Relaxed structures: amorphous Hf53Ta25Al22 oxide

A learned potential made each cell by melting and quenching, and DFT then relaxed it at 0 K.

A cell of the glass, with its volume free (Al8Hf18O68Ta8), relaxed in r2SCAN+rVV10:
102
Lattice="10.9846 0 0 0 10.9846 0 0 0 10.9846" pbc="T T T"
Ta 10.121 0.176 0.027
O 2.679 2.602 0.073
O 8.141 6.854 0.193
O 1.182 0.263 0.323
Ta 6.685 1.812 0.368
Ta 7.242 5.243 0.37
O 5.649 3.467 0.498
Al 10.285 4.379 0.515
O 2.467 5.152 0.476
O 8.588 3.83 0.633
O 6.755 9.214 0.813
Hf 2.315 9.549 0.765
O 10.948 2.773 0.928
O 5.331 0.834 1.146
Ta 3.774 3.999 1.108
Al 5.153 10.035 1.084
O 10.817 5.815 1.387
O 1.655 7.671 1.433
Hf 1.71 1.731 1.744
O 4.051 8.696 1.652
O 10.128 0.354 1.958
O 6.923 5.251 2.141
O 7.475 1.742 2.207
O 4.355 5.48 2.245
O 2.746 0.05 2.316
Hf 9.428 2.348 2.495
O 3.097 3.032 2.54
Al 7.043 8.979 2.56
Hf 3.254 7.173 2.788
Hf 0.088 6.982 2.982
O 5.731 10.121 2.996
O 10.89 8.929 3.109
O 0.542 2.001 3.365
O 7.016 7.511 3.433
O 9.367 4.005 3.488
O 8.238 9.861 3.481
Hf 5.874 5.614 3.842
O 1.714 6.403 3.816
O 2.741 8.872 4.016
Hf 10.14 10.479 4.027
Hf 3.911 10.603 4.012
Hf 7.117 0.521 4.109
O 8.995 1.294 4.237
O 5.287 1.277 4.294
O 4.441 6.882 4.416
O 9.722 6.692 4.523
O 5.258 3.973 4.652
Al 8.071 7.281 4.808
O 3.017 1.101 5.09
Hf 1.311 2.148 5.237
O 7.455 5.664 5.169
Hf 9.353 4.712 5.324
O 0.418 0.35 5.437
O 0.342 3.96 5.372
O 4.632 9.465 5.537
Hf 4.496 2.549 5.658
Hf 3.144 7.961 5.827
O 9.618 9.897 5.972
O 6.933 10.898 6.021
O 2.701 3.487 6.12
O 7.726 8.157 6.264
O 2.282 6.228 6.543
O 8.216 3.616 6.569
Ta 1.324 4.752 6.934
Hf 6.001 9.085 6.968
O 5.86 2.369 7.11
O 10.354 5.307 7.121
O 4.698 7.486 7.123
O 2.102 8.981 7.139
Ta 10.547 0.347 7.252
O 0.784 1.924 7.266
Al 8.998 8.901 7.346
O 8.941 1.16 7.427
Hf 6.98 0.83 7.939
O 5.415 4.994 7.919
O 5.178 10.62 7.877
Ta 7.063 3.988 7.972
O 10.587 9.59 8.147
O 7.768 9.836 8.342
Al 1.043 8.585 8.433
O 1.743 4.046 8.631
O 8.954 7.58 8.597
Al 9.845 6.02 8.69
O 0.52 6.931 8.68
O 3.123 1.167 8.759
Ta 4.837 6.57 8.873
O 8.137 5.158 8.995
O 6.033 8.089 9.108
Al 4.399 0.158 9.328
O 10.874 0.916 9.304
Hf 1.6 2.147 9.294
O 7.205 2.662 9.28
O 3.132 6.706 9.506
O 6.058 0.646 9.842
O 10.686 5.143 10.012
Hf 7.815 8.523 10.062
O 1.476 8.712 10.14
O 5.607 5.807 10.495
Hf 1.29 6.538 10.583
O 3.95 10.119 10.665
O 9.517 9.455 10.793
O 8.495 1.076 10.887

A cell of the glass, with its volume free (Al7Hf18O69Ta9), relaxed in r2SCAN+rVV10:
103
Lattice="10.8051 0 0 0 10.8051 0 0 0 10.8051" pbc="T T T"
O 7.554 10.322 0.001
Hf 0.177 4.431 0.354
O 7.393 5.525 0.428
O 0.925 8.038 0.384
Al 7.83 3.788 0.731
O 1.755 10.358 0.776
O 2.083 5.178 0.991
O 8.935 7.979 1.029
Ta 3.396 0.76 1.122
O 5.222 1.304 1.12
O 8.1 1.91 1.062
Al 0.149 9.612 1.129
O 3.271 7.558 1.315
O 2.655 2.406 1.487
O 6.215 7.449 1.491
O 10.387 5.872 1.586
O 10.02 0.282 1.703
Ta 7.866 6.622 1.981
O 0.341 3.397 2.076
Hf 1.386 6.943 2.137
O 8.336 4.515 2.295
Al 8.722 1.106 2.537
Hf 4.742 7.028 2.706
O 0.23 8.666 2.694
O 3.381 10.582 2.769
Hf 2.232 3.726 2.956
O 4.193 5.008 2.956
O 7.932 8.579 3.317
Hf 9.992 4.387 3.476
O 6.595 6.123 3.498
O 9.291 2.396 3.563
O 7.6 0.502 3.715
O 1.089 5.549 3.687
O 9.133 6.427 3.827
O 2.778 7.571 3.759
O 3.61 2.636 3.936
O 5.198 8.596 3.894
O 6.322 2.918 4.07
Hf 9.763 8.363 4.219
Hf 3.456 9.589 4.438
Ta 4.827 3.938 4.482
O 1.066 2.965 4.572
Hf 6.874 9.638 4.683
Hf 7.914 2.237 5.065
O 8.604 4.258 5.092
O 3.23 4.993 5.246
Ta 7.548 5.896 5.187
O 4.964 10.744 5.237
O 0.587 8.104 5.349
O 1.822 10.563 5.355
O 8.951 9.659 5.516
Hf 1.981 6.619 5.579
O 6.014 5.055 5.747
Hf 0.772 1.468 5.833
O 6.978 7.764 5.834
O 9.612 1.64 6.085
O 7.092 0.485 6.247
O 3.165 8.224 6.31
O 4.429 2.911 6.372
O 0.887 5.134 6.537
O 8.921 6.413 6.635
Ta 5.181 1.172 6.776
O 7.154 2.821 7.035
Hf 2.668 4.067 6.978
Hf 1.452 9.289 7.08
Hf 8.9 0.054 7.237
O 3.54 0.562 7.332
O 1.544 2.33 7.435
O 0.09 10.698 7.369
O 3.167 5.888 7.632
O 0.89 7.45 7.636
Hf 7.462 7.401 7.816
Al 4.184 7.604 7.836
O 9.709 4.138 7.913
Ta 10.472 6.003 7.972
O 5.625 6.643 8.137
O 4.908 9.196 8.069
O 8.179 9.297 8.227
Ta 8.079 3.496 8.527
O 5.622 0.88 8.688
O 7.461 5.271 8.675
O 2.302 9.624 8.883
Al 4.047 10.507 8.897
O 8.625 1.392 8.952
O 2.972 3.665 9.001
O 9.389 7.195 9.046
Al 2.059 2.163 9.168
O 0.789 5.371 9.447
O 3.322 7.414 9.463
O 3.205 1.097 9.893
Hf 3.051 5.458 9.914
Al 6.258 6.025 9.862
O 7.005 7.7 9.869
O 6.817 3.147 10.11
O 0.643 2.289 10.198
Ta 8.51 8.815 10.206
O 10.15 10.036 10.262
Hf 6.493 1.169 10.485
O 9.266 3.6 10.465
Hf 9.809 1.269 10.624
O 4.831 5.341 10.553
Ta 2.659 8.765 10.642
O 4.21 9.893 10.749

A cell of the glass, with its volume free (Al8Hf18O68Ta8), relaxed in r2SCAN+rVV10:
102
Lattice="10.6428 0 0 0 10.6428 0 0 0 10.6428" pbc="T T T"
O 7.955 0.96 0.02
O 7.742 3.712 0.09
O 0.069 8.783 0.07
Al 0.641 6.969 0.17
O 4.012 4.149 0.493
O 4.624 9.179 0.511
O 0.175 1.45 0.641
O 7.167 9.029 0.806
O 5.153 1.032 0.904
O 10.098 3.947 0.931
Hf 8.878 2.218 1.217
Hf 8.801 8.069 1.232
Hf 0.918 10.312 1.409
O 2.737 0.547 1.558
O 1.863 4.165 1.682
Hf 5.569 7.604 1.733
O 0.699 6.573 1.944
O 5.87 4.945 1.955
O 3.794 6.594 2.084
O 7.5 6.859 2.087
Ta 3.789 4.667 2.318
Al 0.226 4.821 2.328
O 1.975 8.785 2.298
O 9.768 9.348 2.403
Hf 4.333 0.607 2.748
O 7.864 3.332 2.653
Al 7.579 5.135 2.735
O 8.712 1.088 2.975
O 3.901 2.733 3.025
O 9.35 5.506 3.062
O 5.21 9.394 3.11
O 0.669 0.67 3.159
Ta 1.685 7.457 3.532
O 0.207 3.704 3.752
O 2.429 5.416 3.788
O 5.73 7.077 3.869
O 5.697 1.48 4.042
Al 0.882 2.158 4.016
Hf 9.721 10.347 4.179
Hf 7.582 2.205 4.353
O 4.754 4.565 4.409
O 3.151 0.322 4.454
O 7.389 5.015 4.515
O 0.547 8.652 4.561
O 3.132 7.975 4.726
Ta 4.879 8.535 4.839
O 2.322 2.715 4.91
Ta 4.417 2.728 4.997
Hf 9.443 4.96 5.035
O 0.561 6.219 5.001
Al 5.933 5.778 5.169
O 8.168 0.559 5.351
O 0.273 1.193 5.481
O 8.944 3.051 5.628
Ta 2.027 4.719 5.569
O 9.033 9.089 5.682
O 6.206 2.771 6.011
Ta 2.168 0.684 6.101
O 5.277 9.849 6.126
O 5.528 7.272 6.238
O 8.992 6.383 6.349
O 0.44 4.066 6.447
Hf 10.356 7.716 6.351
O 3.622 3.831 6.543
O 3.946 1.382 6.626
O 2.554 6.098 6.668
O 6.217 5.115 6.827
O 1.836 9.802 7.078
Hf 8.38 10.362 7.234
Ta 10.119 2.475 7.36
O 1.629 1.935 7.488
Ta 7.03 3.554 7.609
O 8.126 1.822 7.715
O 8.887 4.156 7.803
Al 5.066 9.894 7.839
O 10.169 0.518 7.959
O 0.933 7.568 8.095
O 9.44 8.806 8.068
Hf 5.771 6.682 8.223
Hf 3.614 2.615 8.28
O 6.775 9.836 8.426
O 4.389 8.368 8.506
Hf 2.331 5.974 8.65
Hf 0.576 9.486 8.741
O 2.285 4.005 8.838
O 4.342 5.57 8.795
O 5.613 3.154 8.853
O 7.197 5.36 9.005
O 4.61 0.446 9.07
O 10.388 3.026 9.174
Hf 9.19 4.799 9.77
O 0.676 5.404 9.879
O 2.764 1.969 10.02
Al 3.469 8.534 10.042
O 2.287 9.921 10.004
O 2.39 7.21 10.296
Hf 6.382 10.536 10.411
Hf 1.311 3.272 10.541
Hf 5.854 4.674 10.541
O 5.76 6.741 10.518
Al 3.561 0.538 10.603
O 9.373 6.654 10.594

A cell of the glass, with its volume free (Al8Hf18O68Ta8), relaxed in r2SCAN+rVV10:
102
Lattice="10.8107 0 0 0 10.8107 0 0 0 10.8107" pbc="T T T"
Al 7.584 0.974 0.259
Hf 7.583 6.479 0.396
O 1.441 9.43 0.382
O 0.466 3.436 0.565
O 6.187 4.93 0.607
O 3.362 6.766 0.588
O 4.44 9.31 0.816
O 9.001 1.959 0.896
Ta 10.439 5.189 0.926
O 3.531 0.909 1.194
Al 6.134 9.638 1.334
O 9.684 9.504 1.467
Hf 2.09 2.322 1.627
O 2.909 4.133 1.607
O 9.234 6.716 1.587
O 0.505 0.948 1.741
O 7.174 8.208 1.654
O 6.617 0.506 1.772
Al 0.469 9.959 1.862
Ta 2.906 5.883 2.186
Al 5.947 4.382 2.288
O 0.957 5.963 2.339
Al 8.834 8.307 2.317
O 5.386 2.809 2.451
O 9.828 4.311 2.547
Hf 9.854 2.184 2.742
Hf 4.858 1.031 2.786
O 4.785 5.551 2.989
O 7.397 4.641 3.131
O 5.244 9.735 3.189
O 1.121 9.274 3.282
O 3.011 1.74 3.434
O 0.936 2.985 3.378
O 8.816 0.837 3.625
O 3.094 7.183 3.69
Hf 0.264 4.887 4.076
O 8.999 8.264 4.073
O 2.506 4.808 4.16
Al 1.811 8.177 4.369
O 9.568 3.118 4.748
O 9.383 5.73 4.862
Ta 4.356 5.772 4.909
O 4.886 0.75 4.958
Hf 2.378 2.794 4.967
Hf 7.824 4.387 5.005
Al 7.911 0.885 5.072
Ta 5.422 9.593 5.059
O 6.874 2.429 5.233
O 0.697 6.943 5.151
O 4.947 7.743 5.344
O 7.173 10.067 5.283
O 4.287 3.701 5.362
O 6.1 5.38 5.498
Ta 9.626 7.539 5.623
O 0.917 1.433 5.738
O 2.336 9.09 5.812
O 0.867 4.11 6.014
Ta 5.236 2.211 6.332
O 3.037 6.214 6.325
O 8.874 0.981 6.532
O 10.304 9.29 6.478
Hf 10.158 2.526 6.713
O 8.144 7.074 6.681
O 3.245 1.87 6.796
Hf 1.128 10.487 6.772
O 4.704 9.792 6.922
O 8.637 3.982 6.952
Ta 1.47 5.596 7.271
Hf 3.529 8.155 7.347
O 6.277 1.092 7.464
O 10.473 6.123 7.553
O 4.941 6.926 7.91
O 5.031 3.299 7.983
O 7.265 9.254 8.046
O 0.017 0.876 8.119
Hf 9.006 10.335 8.071
Hf 6.834 7.235 8.215
O 1.954 7.188 8.345
O 2.043 4.259 8.379
O 1.916 9.773 8.489
Hf 9.058 5.043 8.6
O 6.944 5.074 8.74
Hf 5.676 10.447 8.662
Hf 3.13 2.575 8.81
O 10.208 3.301 8.765
O 10.01 9.017 9.101
O 4.149 0.842 9.237
O 4.083 8.959 9.272
O 8.462 6.904 9.457
O 8.793 0.711 9.649
Hf 0.786 8.212 9.699
Ta 5.84 3.827 9.761
Hf 10.472 1.86 10.137
O 1.8 1.565 10.165
O 6.703 2.316 10.209
O 6.072 7.386 10.213
O 4.054 3.546 10.262
O 0.402 6.378 10.448
O 6.612 10.306 10.435
Hf 3.054 10.486 10.472
Al 4.47 7.86 10.625
O 8.885 4.759 10.693

A cell of the glass, with its volume free (Al7Hf18O69Ta9), relaxed in r2SCAN+rVV10:
103
Lattice="10.8018 0 0 0 10.8018 0 0 0 10.8018" pbc="T T T"
O 0.99 8.573 0.039
O 4.766 10.694 0.092
Al 9.002 10.629 0.665
Hf 1.023 1.821 0.974
O 8.407 1.463 1.138
O 2.921 1.164 1.337
Ta 7.149 2.841 1.254
O 2.818 6.601 1.277
Hf 6.94 8.475 1.294
O 7.858 6.551 1.389
O 10.719 0.113 1.533
Al 10.656 8.486 1.462
O 1.935 3.531 1.59
O 8.971 9.074 1.616
O 3.132 9.449 1.585
Hf 3.954 3.113 1.718
O 5.679 4.28 1.737
O 10.518 6.746 1.827
O 5.629 1.77 1.859
Hf 1.267 5.399 1.999
O 5.247 7.28 2.034
Hf 4.489 0.085 2.49
O 6.11 9.823 2.477
O 8.086 3.706 2.704
Hf 3.43 7.825 2.821
O 10.543 4.459 2.943
Hf 8.986 5.793 2.94
O 0.702 9.049 2.947
O 0.261 1.982 3.014
Hf 5.549 5.674 3.224
O 3.701 4.549 3.266
Ta 0.127 0.095 3.6
O 3.828 1.921 3.596
O 1.861 6.686 3.555
O 7.172 6.5 3.996
O 3.819 9.524 3.953
Hf 9.542 2.95 4.142
O 9.442 7.365 4.169
O 9.277 0.742 4.295
O 4.415 7.011 4.429
Hf 0.532 7.77 4.612
O 1.646 0.527 4.68
Ta 3.931 3.343 4.815
O 8.951 4.825 4.845
O 5.623 4.311 4.984
O 7.525 2.136 5.167
O 8.15 9.325 5.34
O 0.021 9.648 5.297
Ta 7.893 7.51 5.522
O 2.46 4.042 5.728
Hf 4.508 8.655 5.708
O 5.846 10.323 5.661
Ta 7.851 0.349 5.92
O 10.642 3.178 5.872
O 0.485 6.163 5.867
O 2.071 8.283 5.955
O 4.843 2.171 6.075
Al 6.515 3.263 6.176
Ta 1.532 10.329 6.397
O 6.238 7.638 6.471
O 3.458 10.313 6.617
Hf 9.732 4.934 6.725
Al 4.959 0.545 6.834
Al 1.401 3.098 6.86
O 8.923 6.828 6.869
O 8.012 3.846 6.981
Hf 2.07 6.378 7.029
O 9.279 0.406 7.054
O 3.951 7.215 7.141
O 1.174 1.312 7.212
O 6.714 0.89 7.514
O 0.809 4.548 7.842
O 5.778 3.622 7.892
O 2.839 3.143 8.009
O 0.597 9.731 7.992
O 5.68 9.25 8.417
O 6.803 5.985 8.531
O 1.163 7.212 8.523
Ta 5.447 7.306 8.537
O 4.392 0.942 8.567
Hf 10.516 0.872 8.731
Ta 4.376 2.827 8.9
Hf 7.681 3.365 8.919
O 9.348 4.823 8.965
O 8.85 1.867 9.089
O 4.022 6.189 9.348
Al 10.746 8.653 9.315
Hf 6.233 0.116 9.465
Al 0.197 4.376 9.528
O 3.299 8.746 9.577
O 9.428 7.577 9.75
O 9.869 10.227 9.927
O 1.548 0.554 10.063
O 6.316 2.197 10.066
O 0.275 2.704 10.088
Hf 8.06 6.28 10.12
Hf 2.4 6.958 10.189
O 6.389 7.607 10.319
O 3.908 3.436 10.568
O 1.033 5.417 10.649
Ta 2.946 10.197 10.652
O 7.754 4.231 10.791
O 7.387 10.076 10.795
